Relaxed surfaces of Co2NiMn2Sb2 (P-4m2)

Miller indices refer to the conventional cell with roughly a = 4.2 Å, c = 5.9 Å. A slab's termination, or an adsorbate's site, needn't be the most stable one. Unless it was free, the lattice is the bulk crystal's, which may come from another functional.

A (111) slab (6 Co, 6 Mn, 3 Ni and 6 Sb atoms, net moment 29.8 μB), relaxed in RPBE with the first 10 atoms held:
21
Lattice="6.0172 0 0 3.0086 6.7386 0 0 0 21.6855" pbc="T T F"
Sb 4.513 1.968 9.127
Mn 1.504 2.036 9.161
Ni 3.009 0.011 9.832
Mn 4.513 4.725 10.503
Sb 7.522 4.793 10.537
Co 3.009 2.709 11.178
Co 6.017 2.709 11.178
Sb 1.504 0.625 11.819
Mn 4.513 0.693 11.853
Ni 3.009 5.406 12.524
Ni 6.151 1.321 7.343
Sb 4.546 5.983 7.697
Mn 7.632 6.01 7.882
Co 3.036 4.039 8.628
Co 6.03 4.026 8.558
Mn 7.494 3.407 13.243
Sb 4.571 3.451 13.302
Co 5.998 1.321 13.738
Co 3.044 1.382 13.711
Mn 4.588 6.195 14.457
Sb 7.51 6.123 14.609

A (111) slab (6 Co, 6 Mn, 3 Ni and 6 Sb atoms, net moment 29.8 μB), relaxed in RPBE with the first 10 atoms held:
21
Lattice="6.0172 0 0 3.0086 6.7386 0 0 0 21.6855" pbc="T T F"
Ni 6.151 1.321 6.093
Sb 4.546 5.983 6.447
Mn 7.632 6.01 6.632
Co 6.03 4.026 7.308
Co 3.036 4.039 7.378
Mn 1.504 2.036 7.911
Sb 4.513 1.968 7.877
Ni 3.009 0.011 8.582
Mn 4.513 4.725 9.253
Sb 7.522 4.793 9.287
Co 6.01 2.726 9.933
Co 3.032 2.758 9.983
Sb 1.474 0.645 10.49
Mn 4.498 0.669 10.541
Ni 2.996 5.393 11.323
Mn 7.484 3.398 12.008
Sb 4.578 3.451 12.077
Co 5.987 1.3 12.439
Co 3.033 1.374 12.409
Mn 4.59 6.212 13.18
Sb 7.492 6.14 13.356

A (111) slab (6 Co, 6 Mn, 3 Ni and 6 Sb atoms, net moment 29.8 μB), relaxed in RPBE with the first 11 atoms held:
21
Lattice="6.0172 0 0 3.0086 6.7386 0 0 0 21.6855" pbc="T T F"
Sb 7.51 6.123 5.827
Mn 4.588 6.195 5.979
Co 5.998 1.321 6.698
Co 3.044 1.382 6.724
Sb 4.571 3.451 7.133
Mn 7.494 3.407 7.193
Ni 3.009 5.406 7.911
Sb 1.504 0.625 8.616
Mn 4.513 0.693 8.582
Co 3.009 2.709 9.257
Co 6.017 2.709 9.257
Sb 7.49 4.782 9.848
Mn 4.507 4.742 9.907
Ni 2.994 -0.001 10.661
Mn 1.523 2.038 11.247
Sb 4.515 1.985 11.329
Co 3.023 4.051 11.773
Co 6.034 4.037 11.858
Mn 7.639 6.013 12.538
Sb 4.533 5.967 12.748
Ni 6.175 1.33 13.081

A (111) slab with H added as an adsorbate (6 Co, 1 H, 6 Mn, 3 Ni and 6 Sb atoms, net moment 29.8 μB), relaxed in RPBE with the first 10 atoms held:
22
Lattice="6.0172 0 0 3.0086 6.7386 0 0 0 21.6855" pbc="T T F"
Ni 6.151 1.321 6.093
Sb 4.546 5.983 6.447
Mn 7.632 6.01 6.632
Co 6.03 4.026 7.308
Co 3.036 4.039 7.378
Mn 1.504 2.036 7.911
Sb 4.513 1.968 7.877
Ni 3.009 0.011 8.582
Mn 4.513 4.725 9.253
Sb 7.522 4.793 9.287
Co 6.003 2.722 9.942
Co 3.021 2.761 9.998
Sb 1.456 0.634 10.454
Mn 4.477 0.688 10.577
Ni 2.982 5.411 11.31
Mn 7.463 3.455 12.025
Sb 4.564 3.44 12.08
Co 6.043 1.311 12.475
Co 2.972 1.39 12.462
Mn 4.621 6.132 13.149
H 1.474 1.894 13.217
Sb 7.495 6.153 13.344

A (111) slab with H added as an adsorbate (6 Co, 1 H, 6 Mn, 3 Ni and 6 Sb atoms, net moment 29.9 μB), relaxed in RPBE with the first 11 atoms held:
22
Lattice="6.0172 0 0 3.0086 6.7386 0 0 0 21.6855" pbc="T T F"
Sb 7.51 6.123 5.827
Mn 4.588 6.195 5.979
Co 5.998 1.321 6.698
Co 3.044 1.382 6.724
Sb 4.571 3.451 7.133
Mn 7.494 3.407 7.193
Ni 3.009 5.406 7.911
Sb 1.504 0.625 8.616
Mn 4.513 0.693 8.582
Co 3.009 2.709 9.257
Co 6.017 2.709 9.257
Sb 7.48 4.789 9.818
Mn 4.489 4.728 9.937
Ni 5.987 6.707 10.666
Mn 1.523 1.986 11.238
Sb 4.5 1.986 11.319
Co 2.963 4.027 11.817
Co 6.083 4.021 11.893
Mn 7.641 6.057 12.536
H 7.51 3.358 12.591
Sb 4.518 5.942 12.756
Ni 6.171 1.325 13.065

A (111) slab with H added as an adsorbate (6 Co, 1 H, 6 Mn, 3 Ni and 6 Sb atoms, net moment 29.9 μB), relaxed in RPBE with the first 11 atoms held:
22
Lattice="6.0172 0 0 3.0086 6.7386 0 0 0 21.6855" pbc="T T F"
Sb 7.51 6.123 5.827
Mn 4.588 6.195 5.979
Co 5.998 1.321 6.698
Co 3.044 1.382 6.724
Sb 4.571 3.451 7.133
Mn 7.494 3.407 7.193
Ni 3.009 5.406 7.911
Sb 1.504 0.625 8.616
Mn 4.513 0.693 8.582
Co 3.009 2.709 9.257
Co 6.017 2.709 9.257
Sb 7.488 4.783 9.843
Mn 4.504 4.734 9.923
Ni 5.982 6.703 10.671
Mn 1.555 2.043 11.246
Sb 4.5 1.978 11.298
Co 3.033 4.061 11.787
Co 6.085 4.032 11.926
Mn 7.648 6.053 12.532
Sb 4.517 5.994 12.76
H 6.962 2.951 12.919
Ni 6.18 1.405 13.056
